Relaxed point defects in InTa7O19 (P-6c2)

Each is one defect in a periodic cell, named by the atoms that it adds and removes. Nearby atoms may have rearranged, and its site needn't be the most stable one. Unless it was free, the lattice is the bulk crystal's, which may come from another functional.

One interstitial In atom (In7O114Ta42, charge +3), loosely relaxed in r2SCAN:
163
Lattice="9.2849 5.3606 0 0 10.7213 0 0 0 20.0114" pbc="T T T"
In 0.152 10.743 0.025
In 6.066 10.852 0.04
Ta 6.277 3.623 0.2
Ta 9.26 8.944 0.196
O 5.016 4.966 0.918
O 8.013 10.352 0.915
O 2.038 3.532 0.956
O 8.693 7.178 0.956
O 4.739 9.263 0.998
O 5.14 12.635 0.991
O 8.058 14.668 0.982
O 2.428 7.706 1.128
O 2.15 10.738 1.06
O 0.003 3.614 2.524
O 3.069 5.476 2.52
O 6.216 3.616 2.592
O 6.113 10.752 2.662
O 0.062 10.719 2.759
Ta 5.037 5.246 3.032
O 0.778 5.734 3.01
O 6.965 5.851 2.998
O 4.672 7.188 2.989
O 7.007 8.573 3.024
O 7.604 12.508 2.999
O 3.917 3.319 3.139
Ta 1.966 3.882 3.106
Ta 2.188 7.224 3.057
Ta 8.432 7.153 3.06
O 0.616 8.309 3.061
Ta 5.033 9.089 3.057
Ta 8.087 10.552 3.057
Ta 2.055 10.789 3.135
Ta 5.385 12.586 3.138
Ta 8.19 14.481 3.085
O 1.509 1.939 3.179
O 3.042 9.048 3.208
O 3.861 11.376 3.161
O 4.933 5.108 4.909
O 2.467 7.019 4.931
O 8.633 7.149 4.924
O 5.104 9.374 4.934
O 8.01 10.429 4.917
O 8.038 14.711 4.938
O 1.899 4.051 4.957
O 1.7 10.529 4.992
O 5.604 12.521 4.981
O 3.092 8.971 6.715
O 6.181 3.601 6.813
Ta 2.241 7.182 6.834
O 9.274 8.971 6.764
Ta 5.073 9.114 6.849
O 3.833 3.133 6.897
Ta 1.962 3.763 6.904
Ta 5.075 5.247 6.867
O 0.767 5.855 6.928
O 6.95 5.857 6.902
O 4.65 7.176 6.892
Ta 8.418 7.185 6.88
O 0.755 8.499 6.88
O 6.937 8.482 6.933
Ta 1.968 10.614 6.877
Ta 8.172 10.616 6.889
O 3.849 11.225 6.931
Ta 5.307 12.543 6.919
O 7.773 12.538 6.92
Ta 8.161 14.476 6.883
O 1.55 1.828 6.961
O 6.188 10.754 7.123
O 3.096 5.391 7.154
O 9.267 5.391 7.175
O 1.656 3.972 8.885
O 5.043 4.845 8.883
O 2.59 7.351 8.864
O 8.752 7.357 8.873
O 4.744 9.328 8.867
O 1.944 10.191 8.894
O 8.131 10.214 8.88
O 5.668 12.687 8.889
O 7.853 14.67 8.885
Ta 6.191 3.577 10.033
In 3.103 5.371 10.014
Ta 3.089 8.93 9.981
Ta 9.275 8.944 10.026
In 6.196 10.731 10.038
In 9.283 16.073 10.026
O 0.51 1.961 11.107
O 4.55 3.914 11.127
O 1.125 4.805 11.139
O 7.307 4.801 11.138
O 3.63 7.316 11.121
O 1.46 9.25 11.127
O 7.656 9.283 11.14
O 4.236 10.174 11.129
O 6.695 12.687 11.142
O 3.103 5.348 12.802
O 0.004 10.685 12.756
O 6.196 10.701 12.817
Ta 0.856 1.752 13.126
O 2.326 3.081 13.059
Ta 4.201 3.685 13.138
O 5.446 5.825 13.12
O 1.521 7.128 13.067
Ta 3.97 7.126 13.123
O 7.747 7.127 13.093
O 5.438 8.45 13.087
Ta 1.117 9.046 13.141
Ta 4.214 10.54 13.115
O 2.342 11.163 13.066
O 8.528 11.158 13.101
O 4.628 12.473 13.145
O 8.516 13.812 13.132
Ta 1.127 5.193 13.17
Ta 7.321 5.184 13.172
Ta 7.321 9.064 13.171
Ta 7.048 12.478 13.203
O 0.017 3.548 13.338
O 3.1 8.909 13.253
O 6.187 14.272 13.314
O 0.64 1.488 15.02
O 4.139 3.988 15.023
O 1.384 5.143 15.075
O 7.596 5.066 15.06
O 3.706 7.076 15.078
O 1.156 9.238 15.092
O 7.286 9.338 15.079
O 4.423 10.333 15.064
O 6.877 12.271 15.101
O 0.112 3.529 16.754
O 6.139 14.259 16.763
Ta 0.849 1.685 16.89
O 2.428 2.813 16.858
Ta 4.159 3.55 16.871
Ta 7.305 5.146 16.946
Ta 3.98 7.052 16.926
O 7.794 7.103 16.947
Ta 4.3 10.433 16.917
O 2.287 10.95 16.87
O 4.764 12.357 16.906
Ta 1.084 5.253 16.957
O 5.479 5.892 16.968
O 1.563 7.156 17.011
O 5.405 8.522 16.984
Ta 7.387 9.026 16.957
Ta 1.129 9.092 16.973
O 8.51 11.155 17.038
Ta 7.01 12.483 17.01
O 8.487 13.852 17.031
O 3.105 5.248 17.318
O 3.151 8.859 17.451
O 9.248 16.051 17.528
O 6.25 10.625 17.613
O 6.971 4.789 18.901
O 7.927 8.913 18.888
O 1.049 1.885 19.006
O 4.25 3.475 18.952
O 1.112 4.813 18.991
O 6.744 12.764 19.036
O 3.714 7.102 19.053
O 1.343 9.224 19.094
O 4.021 10.684 19.052
Ta 3.133 8.831 19.811
In 3.148 5.16 19.851
In 3.082 12.499 19.983

One interstitial In atom (In7O114Ta42, charge +1), loosely relaxed in r2SCAN:
163
Lattice="9.2849 5.3606 0 0 10.7213 0 0 0 20.0114" pbc="T T T"
In 3.095 5.38 -0.001
Ta 3.096 8.892 0.002
Ta 9.254 8.952 0.003
In 3.111 12.499 0.025
Ta 6.23 14.317 0.003
In 9.268 16.07 0.003
O 1.673 3.879 1.087
O 5.092 4.844 1.101
O 2.544 7.325 1.107
O 8.741 7.343 1.1
O 4.75 9.254 1.098
O 1.999 10.241 1.084
O 8.162 10.217 1.106
O 5.609 12.693 1.085
O 7.862 14.62 1.106
O 3.094 5.358 2.72
O 0.004 10.719 2.72
O 6.189 10.723 2.726
O 1.567 1.793 3.05
O 3.854 3.099 3.044
O 3.856 11.186 3.04
Ta 1.979 3.742 3.149
Ta 5.072 5.221 3.117
O 0.77 5.813 3.06
O 6.961 5.812 3.058
Ta 2.239 7.142 3.133
O 4.653 7.148 3.058
Ta 8.425 7.143 3.118
O 0.764 8.464 3.061
O 6.949 8.458 3.055
Ta 5.079 9.087 3.117
Ta 1.969 10.577 3.149
Ta 8.166 10.585 3.13
Ta 5.341 12.501 3.149
O 7.75 12.513 3.061
Ta 8.174 14.454 3.135
O 3.093 8.935 3.241
O 9.284 8.935 3.242
O 6.19 14.29 3.244
O 2.025 4.012 5.016
O 4.807 5.099 5.002
O 2.464 6.963 5.009
O 8.659 6.968 5.001
O 5.107 9.375 5.001
O 1.709 10.471 5.015
O 7.899 10.467 5.008
O 5.551 12.32 5.016
O 8.212 14.736 5.01
O 0.002 3.574 6.754
O 3.092 8.933 6.756
O 6.19 14.292 6.754
Ta 1.984 3.724 6.914
Ta 5.075 5.225 6.893
Ta 2.235 7.143 6.9
Ta 8.426 7.145 6.89
Ta 5.078 9.089 6.891
Ta 1.98 10.583 6.914
Ta 8.168 10.583 6.9
Ta 5.328 12.506 6.912
Ta 8.174 14.448 6.903
O 1.566 1.79 6.962
O 3.853 3.095 6.964
O 0.765 5.821 6.962
O 6.956 5.821 6.953
O 4.661 7.152 6.952
O 0.76 8.461 6.962
O 6.951 8.461 6.951
O 3.859 11.18 6.963
O 7.756 12.511 6.96
O -0.001 0.001 7.278
O 3.097 5.359 7.276
O 6.19 10.72 7.277
O 1.656 3.915 8.913
O 5.072 4.834 8.904
O 2.562 7.33 8.909
O 8.753 7.338 8.905
O 4.746 9.273 8.905
O 1.971 10.198 8.912
O 8.164 10.199 8.907
O 5.659 12.691 8.913
O 7.846 14.635 8.91
In 0 0.001 10.011
Ta 6.193 3.576 10.01
In 3.095 5.36 10.011
Ta 3.096 8.929 10.01
Ta 9.279 8.936 10.009
In 6.191 10.72 10.01
O 0.531 1.967 11.109
O 4.534 3.916 11.11
O 1.12 4.835 11.116
O 7.313 4.839 11.113
O 3.63 7.33 11.112
O 1.444 9.273 11.117
O 7.627 9.275 11.113
O 4.22 10.198 11.109
O 6.722 12.695 11.117
O 3.095 5.361 12.743
O 0.001 10.72 12.745
O 6.191 10.724 12.745
Ta 0.861 1.78 13.109
O 2.326 3.112 13.061
Ta 4.204 3.714 13.109
Ta 1.121 5.213 13.127
Ta 7.311 5.214 13.12
O 5.434 5.836 13.063
O 1.53 7.149 13.068
Ta 3.956 7.141 13.119
O 7.719 7.148 13.064
O 5.422 8.474 13.063
Ta 1.109 9.076 13.128
Ta 7.299 9.077 13.12
Ta 4.214 10.574 13.108
O 2.34 11.196 13.059
O 8.528 11.194 13.069
O 4.622 12.51 13.059
Ta 7.052 12.502 13.127
O 8.517 13.833 13.071
O 0 3.574 13.261
O 6.189 3.577 13.263
O 3.097 8.937 13.264
O 0.631 1.604 15.006
O 4.17 4.007 15.007
O 1.389 5.095 15.018
O 7.582 5.102 15.013
O 3.721 6.968 15.012
O 1.086 9.371 15.021
O 7.266 9.373 15.013
O 4.485 10.47 15.006
O 6.812 12.334 15.02
O -0.001 3.572 16.781
O 6.192 3.578 16.79
O 3.096 8.937 16.791
Ta 0.855 1.776 16.874
Ta 4.21 3.73 16.875
Ta 1.124 5.209 16.898
Ta 7.317 5.215 16.886
Ta 3.952 7.137 16.886
Ta 1.107 9.074 16.903
Ta 7.299 9.082 16.889
Ta 4.226 10.566 16.872
Ta 7.048 12.499 16.901
O 2.328 3.114 16.97
O 5.428 5.823 16.96
O 1.534 7.145 16.961
O 7.72 7.15 16.961
O 5.415 8.48 16.956
O 2.345 11.2 16.977
O 8.523 11.186 16.962
O 4.627 12.512 16.974
O 8.515 13.835 16.962
O 0.003 0.004 17.299
O 3.097 5.359 17.301
O 6.186 10.721 17.307
O 0.571 1.974 18.93
O 4.513 3.873 18.937
O 1.104 4.843 18.921
O 7.312 4.86 18.916
O 3.649 7.32 18.917
O 1.441 9.249 18.922
O 7.613 9.263 18.915
O 4.193 10.237 18.938
O 6.745 12.701 18.926
In 6.216 10.709 20.009

One interstitial In atom (In7O114Ta42, charge +2, atomic moments summing to 0.8 μB), loosely relaxed in r2SCAN:
163
Lattice="9.2849 5.3606 0 0 10.7213 0 0 0 20.0114" pbc="T T T"
Ta 6.223 3.593 -0.002
In 3.095 5.363 0.004
In 9.283 5.363 0.005
Ta 3.097 8.9 0.001
Ta 9.264 8.944 0.001
In 6.207 10.71 0.003
In 3.138 12.49 0.033
O 1.814 3.702 1.033
O 2.084 10.458 1.028
O 5.375 12.653 1.025
O 5.087 4.87 1.057
O 8.721 7.329 1.063
O 2.508 7.371 1.088
O 4.773 9.243 1.055
O 8.218 10.221 1.089
O 7.839 14.569 1.088
O 3.085 5.362 2.654
O 0.004 10.711 2.655
O 6.195 10.727 2.656
O 0.775 5.808 3.039
O 6.961 5.805 3.043
O 4.645 7.152 3.041
O 0.767 8.477 3.039
O 6.957 8.468 3.04
O 7.738 12.51 3.039
O 1.561 1.788 3.084
O 3.855 3.106 3.079
Ta 5.065 5.222 3.1
Ta 2.24 7.145 3.121
Ta 8.427 7.136 3.105
Ta 5.083 9.092 3.102
Ta 8.168 10.579 3.117
O 3.863 11.18 3.079
Ta 8.17 14.452 3.122
O 0.009 3.569 3.168
Ta 1.988 3.74 3.152
O 3.092 8.945 3.159
Ta 1.964 10.582 3.152
Ta 5.339 12.492 3.155
O 6.18 14.283 3.158
O 2.018 4.019 5.008
O 4.818 5.098 4.979
O 2.464 6.984 4.99
O 8.652 6.976 4.982
O 5.102 9.365 4.98
O 1.707 10.46 5.008
O 7.912 10.457 4.989
O 5.562 12.324 5.009
O 8.192 14.724 4.991
O 0.002 3.573 6.743
O 3.092 8.934 6.747
O 6.188 14.291 6.745
Ta 1.981 3.725 6.914
Ta 5.075 5.224 6.885
O 0.765 5.821 6.948
O 6.955 5.82 6.941
Ta 2.234 7.146 6.896
Ta 8.424 7.146 6.885
O 4.661 7.151 6.939
O 6.95 8.461 6.939
Ta 5.076 9.087 6.884
Ta 1.98 10.583 6.916
Ta 8.169 10.582 6.894
Ta 5.327 12.507 6.917
O 7.755 12.509 6.949
Ta 8.17 14.447 6.897
O 1.566 1.789 6.955
O 3.851 3.095 6.958
O 0.757 8.46 6.95
O 3.859 11.181 6.956
O 3.097 5.361 7.253
O 9.282 5.36 7.255
O 6.19 10.718 7.255
O 1.655 3.924 8.908
O 5.069 4.828 8.895
O 2.568 7.331 8.901
O 8.76 7.337 8.897
O 4.743 9.277 8.898
O 1.965 10.192 8.908
O 8.161 10.193 8.9
O 5.666 12.688 8.909
O 7.842 14.639 8.903
In 0 0 10.012
Ta 6.195 3.577 10.011
In 3.095 5.362 10.012
Ta 3.096 8.928 10.01
Ta 9.28 8.938 10.011
In 6.193 10.719 10.011
O 0.524 1.966 11.113
O 4.536 3.924 11.114
O 1.123 4.828 11.123
O 7.315 4.833 11.119
O 3.624 7.331 11.119
O 1.448 9.279 11.126
O 7.633 9.28 11.121
O 4.225 10.192 11.113
O 6.717 12.695 11.123
O 3.094 5.363 12.765
O 0 10.719 12.766
O 6.193 10.724 12.767
Ta 0.861 1.782 13.11
O 2.327 3.112 13.068
Ta 4.205 3.714 13.108
Ta 1.12 5.213 13.136
Ta 7.31 5.212 13.125
O 5.433 5.837 13.073
O 1.53 7.149 13.08
Ta 3.956 7.143 13.124
O 7.719 7.147 13.073
O 5.423 8.474 13.072
Ta 1.111 9.076 13.137
Ta 7.301 9.077 13.126
Ta 4.214 10.574 13.107
O 2.339 11.197 13.067
O 8.529 11.195 13.08
O 4.622 12.509 13.066
Ta 7.052 12.503 13.136
O 8.517 13.833 13.082
O 0.001 3.574 13.276
O 6.188 3.576 13.272
O 3.098 8.939 13.276
O 0.622 1.605 15.014
O 4.177 4.012 15.014
O 1.38 5.102 15.039
O 7.564 5.092 15.03
O 3.722 6.988 15.03
O 1.09 9.358 15.042
O 7.279 9.364 15.03
O 4.488 10.462 15.014
O 6.823 12.344 15.041
Ta 0.859 1.768 16.872
O 2.328 3.121 16.941
O 0.009 3.567 16.851
O 6.182 3.574 16.87
Ta 4.201 3.731 16.872
Ta 1.13 5.211 16.915
Ta 7.314 5.213 16.897
Ta 3.95 7.142 16.899
O 3.096 8.95 16.869
Ta 1.102 9.078 16.92
Ta 7.304 9.081 16.901
Ta 4.233 10.572 16.868
O 2.339 11.198 16.945
O 4.635 12.508 16.943
Ta 7.046 12.492 16.918
O 5.421 5.818 16.98
O 1.544 7.149 16.98
O 7.729 7.148 16.979
O 5.413 8.491 16.977
O 8.522 11.177 16.981
O 8.509 13.839 16.981
O 3.105 5.364 17.366
O 9.28 5.367 17.358
O 6.187 10.713 17.369
O 7.256 4.87 18.933
O 3.685 7.366 18.934
O 7.636 9.21 18.931
O 0.77 1.941 18.98
O 4.375 3.699 18.992
O 1.109 4.868 18.963
O 1.417 9.244 18.966
O 4.117 10.448 18.994
O 6.766 12.685 18.972

O in place of one Ta atom (In6O115Ta41, charge +1), loosely relaxed in r2SCAN:
162
Lattice="9.2849 5.3606 0 0 10.7213 0 0 0 20.0114" pbc="T T T"
Ta 6.144 3.584 0.018
O 9.203 7.113 0.048
Ta 3.159 8.885 0.013
Ta 0.061 3.852 0.193
In 0.025 10.272 0.197
O 1.955 4.039 0.942
O 8.117 10.606 0.925
O 5.172 4.947 1.15
O 2.629 7.275 1.12
O 4.737 9.156 1.104
O 2.084 10.126 1.116
O 5.55 12.737 1.088
O 7.815 14.402 1.113
O 9.25 8.829 2.207
O 0.006 10.493 2.575
O 6.131 10.691 2.578
O 3.069 5.325 2.803
O 1.732 1.803 2.902
O 0.637 8.035 2.907
O 3.927 3.188 3.035
Ta 1.879 3.712 2.99
Ta 8.088 10.349 3.014
Ta 2.228 7.076 3.137
O 4.709 7.111 3.093
O 6.918 8.649 3.054
Ta 4.986 9.12 3.109
Ta 1.949 10.696 3.083
O 3.927 11.119 3.079
O 7.575 12.377 3.102
Ta 5.38 12.52 3.107
Ta 8.256 14.243 3.131
O 6.268 3.694 3.235
Ta 4.955 5.157 3.161
O 0.756 5.531 3.152
O 2.978 8.895 3.279
O 7.866 6.912 3.706
O 6.97 6.004 4.034
O 8.597 7.288 4.725
O 1.899 3.807 4.912
O 7.944 10.351 4.922
O 2.406 6.916 5.034
O 5.06 9.374 5.01
O 1.666 10.505 4.959
O 5.521 12.366 5.01
O 8.291 14.562 5.003
O 4.719 5.052 5.056
O 9.214 8.811 6.641
O 3.005 8.911 6.739
Ta 1.919 3.712 6.834
Ta 8.103 10.463 6.831
O 6.183 14.286 6.809
O 3.809 3.074 6.941
Ta 5.032 5.207 6.929
O 0.753 5.669 6.89
O 6.852 5.897 6.938
Ta 2.212 7.076 6.921
O 6.899 8.477 6.932
Ta 4.991 9.087 6.872
Ta 1.938 10.596 6.87
O 3.826 11.151 6.941
O 7.716 12.412 6.894
Ta 5.296 12.501 6.893
Ta 8.179 14.31 6.906
O 1.516 1.76 6.979
O 4.549 7.135 6.969
Ta 8.352 7.112 7.1
O 0.701 8.309 7.087
O 9.215 16.038 7.056
O 6.14 10.696 7.249
O 3.045 5.302 7.372
O 1.47 3.736 8.81
O 5.066 4.858 8.939
O 8.58 7.242 8.948
O 2.556 7.327 8.945
O 4.7 9.292 8.894
O 8.179 10.133 8.851
O 1.883 10.195 8.878
O 5.682 12.664 8.919
O 7.862 14.649 8.892
Ta 3.08 8.956 9.994
In 6.202 10.7 9.981
Ta 6.208 14.288 10.032
Ta 0.049 3.654 10.08
In 3.207 5.465 10.102
In 9.274 16.029 10.104
O 1.204 4.924 11.02
O 0.558 1.966 11.054
O 4.574 3.92 11.131
O 7.321 4.815 11.139
O 3.684 7.403 11.122
O 1.456 9.282 11.135
O 7.574 9.358 11.1
O 4.22 10.223 11.119
O 6.75 12.723 11.145
O 0.014 0.026 12.723
O 3.128 5.398 12.688
O 6.207 10.761 12.815
O 5.456 8.452 13.041
O 2.325 11.231 13.035
O 4.572 12.561 13.042
Ta 0.849 1.825 13.076
O 2.31 3.193 13.087
O 0.006 3.629 13.073
O 5.446 5.821 13.109
O 1.61 7.193 13.086
Ta 3.97 7.179 13.146
O 7.768 7.161 13.083
Ta 7.286 9.087 13.143
Ta 4.222 10.649 13.099
O 8.611 11.279 13.051
Ta 7.128 12.521 13.131
O 8.555 13.895 13.119
Ta 4.236 3.763 13.158
Ta 1.179 5.235 13.178
Ta 7.338 5.211 13.191
Ta 1.16 9.125 13.156
O 3.137 8.988 13.306
O 6.215 14.301 13.317
O 0.662 1.665 14.986
O 4.136 4.009 15.042
O 1.37 5.147 15.021
O 3.786 6.989 15.03
O 1.084 9.439 15.038
O 7.356 9.374 15.007
O 4.482 10.49 15.002
O 6.825 12.364 15.011
O 7.627 5.167 15.067
Ta 0.812 1.794 16.845
O 0.09 3.655 16.755
O 6.142 3.662 16.768
O 3.12 8.9 16.844
Ta 4.134 3.651 16.924
O 1.4 7.234 16.928
Ta 4.111 7.152 16.9
O 5.481 8.584 16.905
Ta 1.144 9.175 16.926
Ta 4.253 10.525 16.875
O 2.31 11.12 16.924
O 8.471 11.218 16.941
O 4.667 12.491 16.938
Ta 7 12.585 16.889
Ta 7.386 5.221 16.981
Ta 1.103 5.366 16.965
O 7.894 7.203 16.978
Ta 7.408 9.183 16.955
O 8.475 13.972 16.966
O 2.352 2.997 17.068
O 5.603 6.005 17.063
O 3.117 5.396 17.194
O 6.209 10.768 17.312
O 0.048 0.071 17.513
O 4.515 3.977 18.9
O 1.054 5.059 18.928
O 3.698 7.292 18.883
O 7.709 9.271 18.93
O 4.256 10.206 18.933
O 6.676 12.747 18.889
O 0.765 2.299 18.983
O 7.308 4.797 18.971
O 1.425 9.151 18.964
In 3.207 5.442 19.968
In 6.165 10.811 19.966

O in place of one Ta atom (In6O115Ta41, charge +3, atomic moments summing to 1.7 μB), loosely relaxed in r2SCAN:
162
Lattice="9.2849 5.3606 0 0 10.7213 0 0 0 20.0114" pbc="T T T"
Ta 6.185 3.584 0.019
Ta 3.053 8.954 0.011
In 5.73 10.981 0.016
In 9.235 15.761 0.148
O 7.92 10.626 0.777
O 8.593 6.836 1.005
O 5.177 4.966 1.145
O 4.648 9.341 1.099
O 1.913 10.121 1.133
O 5.471 12.783 1.137
O 7.82 14.511 1.149
O 2.626 7.364 1.159
O 2.486 4.588 1.569
O 0.08 3.622 2.643
O 6.195 10.725 2.647
O 3.088 5.289 2.722
Ta 8.527 7.163 2.818
O 9.282 15.994 2.895
O 1.461 1.705 2.998
O 4.79 7.195 2.994
O 7.047 8.568 2.981
Ta 5.233 5.371 3.141
O 0.657 5.881 3.087
Ta 2.086 7.138 3.111
O 0.736 8.478 3.082
Ta 5.066 9.142 3.131
O 3.88 11.074 3.1
O 7.672 12.472 3.117
O 6.113 3.571 3.245
O 7.051 5.799 3.178
Ta 1.959 10.45 3.179
Ta 8.132 10.496 3.181
Ta 5.352 12.466 3.202
Ta 8.091 14.431 3.202
O 3.761 2.882 3.266
Ta 2.005 3.528 3.261
O 3.1 8.857 3.33
O 8.693 7.131 4.91
O 1.847 3.981 5.039
O 4.791 5.139 4.983
O 2.454 6.889 4.963
O 5.183 9.373 4.996
O 8.009 10.372 5.003
O 1.706 10.454 5.034
O 5.606 12.262 5.055
O 8.173 14.66 5.056
Ta 8.485 7.138 6.735
O 3.116 8.906 6.693
O 6.185 14.284 6.792
O 1.552 1.765 6.917
O 3.834 3.031 6.944
O 0.028 3.576 6.922
Ta 5.121 5.249 6.882
O 6.986 5.823 6.884
Ta 2.244 7.127 6.867
O 6.995 8.491 6.924
Ta 5.109 9.079 6.905
Ta 1.994 10.55 6.925
Ta 5.338 12.491 6.942
Ta 8.184 14.431 6.949
Ta 2.014 3.7 6.961
O 0.761 5.835 6.988
O 4.709 7.156 6.966
O 0.782 8.468 6.967
Ta 8.179 10.564 6.962
O 3.876 11.146 6.992
O 7.762 12.492 6.989
O 3.121 5.347 7.207
O 0.006 10.721 7.262
O 6.205 10.713 7.321
O 1.723 3.895 8.934
O 5.061 4.845 8.896
O 2.581 7.319 8.882
O 8.764 7.314 8.926
O 4.741 9.255 8.909
O 1.969 10.173 8.912
O 5.651 12.689 8.941
O 7.851 14.654 8.932
O 8.174 10.251 8.95
Ta 9.28 8.901 9.932
Ta 6.19 3.596 10.027
In 3.105 5.367 10.017
In 9.268 5.368 9.994
Ta 3.085 8.919 9.998
In 6.16 10.738 10.011
O 0.573 1.957 11.101
O 4.558 3.932 11.132
O 1.123 4.819 11.108
O 3.621 7.326 11.113
O 7.621 9.22 11.081
O 1.449 9.281 11.144
O 4.212 10.196 11.107
O 6.728 12.724 11.135
O 7.306 4.826 11.156
O 3.096 5.366 12.745
O 6.207 10.712 12.723
O 0.016 10.725 12.796
Ta 0.893 1.794 13.039
O 7.698 7.136 13.027
O 5.435 8.464 13.044
Ta 7.313 9.049 13.029
O 8.541 11.204 13.035
O 2.351 3.118 13.061
Ta 4.23 3.735 13.122
Ta 1.121 5.209 13.084
O 5.43 5.806 13.089
O 1.533 7.147 13.096
Ta 3.972 7.141 13.092
Ta 4.228 10.582 13.095
O 2.359 11.214 13.097
O 4.651 12.518 13.056
Ta 7.063 12.499 13.119
O 8.517 13.846 13.093
O 0.003 3.571 13.184
Ta 7.333 5.195 13.168
Ta 1.12 9.076 13.153
O 3.107 8.943 13.301
O 6.205 14.292 13.375
O 0.543 1.742 14.97
O 4.138 4.064 15.015
O 1.284 5.002 15.032
O 3.725 6.975 14.993
O 7.383 9.323 15.011
O 4.563 10.473 14.983
O 6.861 12.255 15.027
O 7.636 5.172 15.075
O 1.023 9.384 15.059
Ta 1.036 1.849 16.728
O 6.245 3.611 16.658
O 1.584 7.077 16.82
Ta 3.906 7.232 16.833
O 3.041 9.007 16.773
Ta 7.334 9.146 16.822
Ta 4.253 10.571 16.832
O 2.475 11.382 16.763
O 2.338 3.25 16.885
Ta 4.297 3.788 16.866
Ta 1.124 5.107 16.895
Ta 7.21 5.351 16.92
O 5.351 5.83 16.947
O 5.383 8.567 16.897
Ta 1.043 8.882 16.899
Ta 6.986 12.497 16.888
O 4.717 12.556 16.947
O 7.561 7.217 16.96
O 8.498 11.064 17.002
O 8.533 13.695 17.029
O 0.031 0.05 17.279
O -0.001 3.497 17.317
O 3.111 5.403 17.301
O 6.19 10.719 17.353
O 0.336 0.935 18.421
O 7.308 4.758 18.848
O 4.602 3.983 18.895
O 1.632 5.15 18.909
O 3.725 7.447 18.878
O 1.372 9.154 18.872
O 4.038 10.321 18.887
O 6.631 12.736 18.921
O 7.145 9.308 19.219
In 3.467 5.603 19.913
O 8.226 9.57 19.994

O in place of one Ta atom (In6O115Ta41, charge -1, atomic moments summing to 1.7 μB), loosely relaxed in r2SCAN:
162
Lattice="9.2849 5.3606 0 0 10.7213 0 0 0 20.0114" pbc="T T T"
Ta 6.2 3.632 0.029
O 8.217 9.56 -0.002
In 5.738 10.981 0.006
In 9.277 15.942 0.043
O 7.919 10.624 0.776
O 2.229 3.964 1.035
O 5.145 4.938 1.14
O 8.396 6.857 1.062
O 4.647 9.335 1.091
O 1.914 10.071 1.147
O 5.502 12.804 1.119
O 7.843 14.576 1.135
O 2.614 7.332 1.153
O 6.183 10.754 2.632
O 0.028 3.617 2.768
Ta 2.042 3.689 2.847
O 1.48 1.739 2.902
Ta 8.504 7.16 2.865
O 0.01 10.655 2.913
O 3.153 5.403 2.954
O 0.688 5.838 2.979
O 4.875 7.23 2.988
O 7.037 8.63 3.028
Ta 5.148 5.35 3.147
Ta 2.131 7.108 3.113
O 0.713 8.441 3.096
Ta 5.065 9.151 3.111
Ta 1.97 10.512 3.139
O 3.879 11.102 3.085
O 7.674 12.49 3.105
O 3.791 2.935 3.171
O 6.13 3.597 3.245
O 7.03 5.793 3.202
Ta 8.118 10.519 3.198
Ta 5.327 12.516 3.177
Ta 8.113 14.458 3.18
O 3.093 8.864 3.291
O 1.909 3.968 4.915
O 4.864 5.141 5.034
O 2.427 6.987 5.009
O 8.649 7.08 4.951
O 5.144 9.384 5.002
O 7.998 10.431 5.022
O 1.745 10.456 5.025
O 5.59 12.302 5.047
O 8.175 14.654 5.066
Ta 1.968 3.776 6.739
Ta 8.462 7.134 6.768
O 3.12 8.955 6.755
O 6.209 14.281 6.83
O 1.547 1.807 6.876
O 3.86 3.132 6.902
Ta 5.095 5.214 6.903
O 0.796 5.802 6.935
Ta 2.271 7.161 6.88
O 6.956 8.451 6.949
O 9.278 8.945 6.876
Ta 5.113 9.075 6.892
Ta 1.99 10.61 6.906
Ta 5.307 12.523 6.925
Ta 8.2 14.442 6.95
O 6.968 5.817 6.958
O 4.648 7.15 6.972
O 0.784 8.458 7
Ta 8.186 10.591 6.989
O 3.845 11.227 7.004
O 7.808 12.502 7.015
O 3.099 5.36 7.274
O 0.014 10.728 7.267
O 6.194 10.727 7.264
O 1.682 3.87 8.908
O 5.068 4.835 8.928
O 2.561 7.34 8.91
O 8.761 7.305 8.912
O 4.761 9.272 8.903
O 1.994 10.215 8.911
O 8.178 10.239 8.943
O 5.649 12.681 8.926
O 7.861 14.632 8.944
In 0.016 0.039 10.029
Ta 0.072 3.487 9.966
Ta 6.191 3.578 10.032
In 3.075 5.328 9.956
Ta 3.095 8.929 9.996
In 6.193 10.712 10.011
O 0.581 1.961 11.116
O 4.527 3.899 11.122
O 1.161 4.836 11.111
O 7.302 4.839 11.117
O 3.639 7.312 11.097
O 7.608 9.223 11.079
O 1.443 9.273 11.099
O 4.226 10.198 11.105
O 6.722 12.686 11.117
O 3.108 5.354 12.791
O 0.008 10.713 12.761
O 6.188 10.715 12.751
O 5.472 5.853 13.03
O 1.497 7.13 13.038
O 5.453 8.465 13.042
Ta 7.321 9.076 13.029
O 8.514 11.173 13.04
O 4.608 12.487 13.041
O 2.316 3.099 13.107
O 0.002 3.577 13.147
Ta 4.177 3.678 13.118
Ta 1.129 5.203 13.091
Ta 7.319 5.191 13.133
Ta 3.997 7.126 13.088
O 7.759 7.14 13.08
Ta 1.113 9.06 13.116
Ta 4.198 10.557 13.115
O 2.326 11.167 13.149
Ta 7.044 12.494 13.127
O 8.501 13.834 13.051
O 3.104 8.91 13.204
Ta 0.822 1.765 13.266
O 6.176 14.283 13.259
O 4.203 3.987 15.001
O 1.278 5.023 15.021
O 7.552 5.111 15.008
O 3.759 7.021 14.979
O 1.089 9.238 14.995
O 7.388 9.263 15.013
O 4.542 10.428 14.986
O 6.809 12.302 15.014
O 0.613 1.755 15.09
O 6.243 14.318 16.715
O 3.064 8.937 16.768
Ta 7.357 9.144 16.841
O 2.424 11.3 16.796
Ta 4.264 3.728 16.886
Ta 1.174 5.101 16.911
Ta 7.317 5.279 16.904
O 5.493 5.918 16.938
O 1.562 7.056 16.938
Ta 3.976 7.176 16.865
O 5.449 8.525 16.941
Ta 1.059 8.954 16.893
Ta 4.181 10.572 16.853
O 8.455 11.03 16.893
Ta 7.011 12.474 16.907
O 2.305 3.217 17.029
O 7.796 7.195 17.036
O 0.014 10.635 17.048
O 4.674 12.525 16.956
O 8.553 13.636 17.015
O 3.175 5.372 17.115
Ta 0.882 1.758 17.164
O 6.171 10.712 17.349
O 0.002 3.582 17.423
O 4.622 4.028 18.864
O 7.357 4.778 18.86
O 1.338 5.532 18.942
O 3.692 7.352 18.893
O 1.403 9.172 18.874
O 4.044 10.273 18.886
O 6.633 12.748 18.915
O 0.89 1.402 18.953
O 7.128 9.3 19.235
In 3.266 5.457 20.006
Ta 3.039 8.902 20.009
